Relaxed structures from a DFT study of atomic Sc adsorbed on Al/Sc-terminated Al3Sc(111) precovered with 10.3 N per nm²

They can include metastable forms and reference structures, such as a clean host or a free molecule. Learned potentials proposed many of the starting structures, and made any amorphous part.

A slab (Al48N12Sc17), relaxed in rev-vdW-DF2 with the first 32 atoms held:
77
Lattice="11.5808 0 0 -5.7904 10.0292 0 0 0 22.5" pbc="T T F"
Sc 0 0 6
Al 2.895 0 6
Sc 5.79 0 6
Al 8.686 0 6
Al -1.448 2.507 6
Al 1.448 2.507 6
Al 4.343 2.507 6
Al 7.238 2.507 6
Sc -2.895 5.015 6
Al 0 5.015 6
Sc 2.895 5.015 6
Al 5.79 5.015 6
Al -4.343 7.522 6
Al -1.448 7.522 6
Al 1.448 7.522 6
Al 4.343 7.522 6
Al 1.448 0.836 8.364
Al 4.343 0.836 8.364
Al 7.238 0.836 8.364
Al 10.133 0.836 8.364
Sc 0 3.343 8.364
Al 2.895 3.343 8.364
Sc 5.79 3.343 8.364
Al 8.686 3.343 8.364
Al -1.448 5.85 8.364
Al 1.448 5.85 8.364
Al 4.343 5.85 8.364
Al 7.238 5.85 8.364
Sc -2.895 8.358 8.364
Al 0 8.358 8.364
Sc 2.895 8.358 8.364
Al 5.79 8.358 8.364
Al 1.462 4.123 10.645
Al -0.072 1.648 10.672
Al 5.679 1.663 10.711
Al -1.438 4.126 10.681
Al 7.183 4.196 10.682
Al -2.822 6.606 10.726
Al 2.945 6.724 10.697
Al -4.329 9.179 10.679
Al 1.457 9.175 10.742
Sc 5.829 6.731 10.807
Al 4.26 9.217 10.75
Sc 2.788 1.629 10.928
Sc 8.591 1.724 10.878
Sc 0.088 6.584 10.871
Al 4.301 4.212 11.016
Al -1.462 9.113 10.983
Al -1.183 2.577 12.976
N 4.3 4.225 12.999
Al -4.062 7.555 13.028
N -1.472 8.975 13.016
Sc -5.694 10.02 13.048
Sc 8.631 4.714 13.072
N 0.224 6.429 13.139
N 5.875 6.801 13.07
Al 4.289 7.648 13.117
Sc 5.945 0.161 13.223
N 2.703 1.588 13.196
Al 1.545 7.703 13.208
Al 8.802 0.171 13.312
Sc 2.437 5.089 13.305
Al -1.498 7.15 13.293
N 8.639 2.018 13.386
Al 4.303 2.467 13.401
Al 5.786 5.082 13.574
Al -2.994 9.815 13.581
Al 1.22 2.344 14.052
Al -0.274 4.843 14.057
N 2.978 6.871 14.209
N 4.404 9.271 14.211
Al 7.143 2.635 14.291
N 1.639 9.261 14.285
N 5.599 1.739 14.394
N 7.193 4.415 14.436
N 1.287 4.052 14.585
Sc 3.046 8.425 15.44

A slab (Al48N12Sc17), relaxed in rev-vdW-DF2 with the first 32 atoms held:
77
Lattice="11.5808 0 0 -5.7904 10.0292 0 0 0 22.5" pbc="T T F"
Sc 0 0 6
Al 2.895 0 6
Sc 5.79 0 6
Al 8.686 0 6
Al -1.448 2.507 6
Al 1.448 2.507 6
Al 4.343 2.507 6
Al 7.238 2.507 6
Sc -2.895 5.015 6
Al 0 5.015 6
Sc 2.895 5.015 6
Al 5.79 5.015 6
Al -4.343 7.522 6
Al -1.448 7.522 6
Al 1.448 7.522 6
Al 4.343 7.522 6
Al 1.448 0.836 8.364
Al 4.343 0.836 8.364
Al 7.238 0.836 8.364
Al 10.133 0.836 8.364
Sc 0 3.343 8.364
Al 2.895 3.343 8.364
Sc 5.79 3.343 8.364
Al 8.686 3.343 8.364
Al -1.448 5.85 8.364
Al 1.448 5.85 8.364
Al 4.343 5.85 8.364
Al 7.238 5.85 8.364
Sc -2.895 8.358 8.364
Al 0 8.358 8.364
Sc 2.895 8.358 8.364
Al 5.79 8.358 8.364
Al 1.43 4.112 10.639
Al 5.752 1.68 10.679
Al -1.484 4.154 10.692
Al 7.224 4.226 10.729
Al -2.828 6.612 10.714
Al 2.963 6.758 10.732
Al -4.366 9.215 10.695
Al 1.482 9.192 10.712
Sc 2.845 1.618 10.765
Al -0.055 1.68 10.788
Sc 0.085 6.61 10.777
Al 4.305 9.235 10.792
Al 4.313 4.244 10.855
Sc 5.858 6.762 10.94
Al -1.508 9.078 10.898
Sc 8.628 1.733 10.961
N 4.302 4.214 12.869
N -1.492 8.976 12.913
Sc 5.943 0.06 13.005
Al 4.517 2.422 13.023
Al 1.262 2.54 13.047
Al -0.202 4.614 12.994
N 2.869 1.647 13.091
Sc 2.528 5.16 13.102
N 0.195 6.401 13.114
Al -1.467 7.178 13.214
Al 4.255 7.576 13.237
Al 1.493 7.659 13.204
Al 8.725 0.077 13.273
N 5.892 6.79 13.27
Sc -5.712 9.911 13.286
N 8.598 1.932 13.407
Sc 8.553 4.578 13.352
Al 5.769 5.01 13.525
Al -2.905 9.922 13.494
Al -1.221 2.433 13.865
Al 6.938 2.393 14.129
Al -4.19 7.425 14.104
N -2.738 6.399 14.173
N 2.872 6.804 14.288
N 1.484 9.24 14.282
N 4.237 9.207 14.289
N -4.228 9.192 14.412
N 6.946 4.125 14.516
Sc 2.864 8.399 15.49

A slab (Al48N12Sc17), relaxed in rev-vdW-DF2 with the first 32 atoms held:
77
Lattice="11.5808 0 0 -5.7904 10.0292 0 0 0 22.5" pbc="T T F"
Sc 0 0 6
Al 2.895 0 6
Sc 5.79 0 6
Al 8.686 0 6
Al -1.448 2.507 6
Al 1.448 2.507 6
Al 4.343 2.507 6
Al 7.238 2.507 6
Sc -2.895 5.015 6
Al 0 5.015 6
Sc 2.895 5.015 6
Al 5.79 5.015 6
Al -4.343 7.522 6
Al -1.448 7.522 6
Al 1.448 7.522 6
Al 4.343 7.522 6
Al 1.448 0.836 8.364
Al 4.343 0.836 8.364
Al 7.238 0.836 8.364
Al 10.133 0.836 8.364
Sc 0 3.343 8.364
Al 2.895 3.343 8.364
Sc 5.79 3.343 8.364
Al 8.686 3.343 8.364
Al -1.448 5.85 8.364
Al 1.448 5.85 8.364
Al 4.343 5.85 8.364
Al 7.238 5.85 8.364
Sc -2.895 8.358 8.364
Al 0 8.358 8.364
Sc 2.895 8.358 8.364
Al 5.79 8.358 8.364
Al 5.738 1.683 10.667
Al -1.48 4.134 10.709
Al 1.416 4.105 10.666
Al 7.222 4.221 10.73
Al -2.82 6.61 10.726
Al 2.966 6.757 10.724
Al -4.365 9.217 10.693
Al 1.478 9.183 10.706
Sc 2.831 1.621 10.785
Al -0.059 1.687 10.792
Al 4.311 4.246 10.849
Sc 0.086 6.606 10.78
Al 4.305 9.222 10.791
Sc 8.612 1.712 10.909
Sc 5.866 6.762 10.949
Al -1.499 9.084 10.906
N 4.325 4.232 12.867
N -1.462 8.997 12.921
Sc 5.974 0.088 13.003
Al 4.544 2.44 13.009
Al -0.155 4.646 13.024
N 2.902 1.653 13.102
Sc 2.562 5.189 13.1
N 0.208 6.428 13.128
Al 1.316 2.571 13.175
Al -1.454 7.199 13.219
Al 4.278 7.6 13.241
Al 1.511 7.679 13.207
Al 8.748 0.086 13.274
Al -1.24 2.404 13.347
Sc 8.555 4.611 13.349
N 5.913 6.808 13.288
Sc -5.675 9.9 13.262
N 8.545 1.933 13.373
Al -2.87 9.934 13.527
Al 5.778 5.03 13.552
Al -4.171 7.438 14.13
Al 6.936 2.418 14.172
N -2.714 6.415 14.191
N 2.896 6.83 14.288
N 4.266 9.234 14.292
N 1.506 9.259 14.282
N -4.202 9.207 14.429
N 6.964 4.154 14.539
Sc 2.891 8.426 15.492
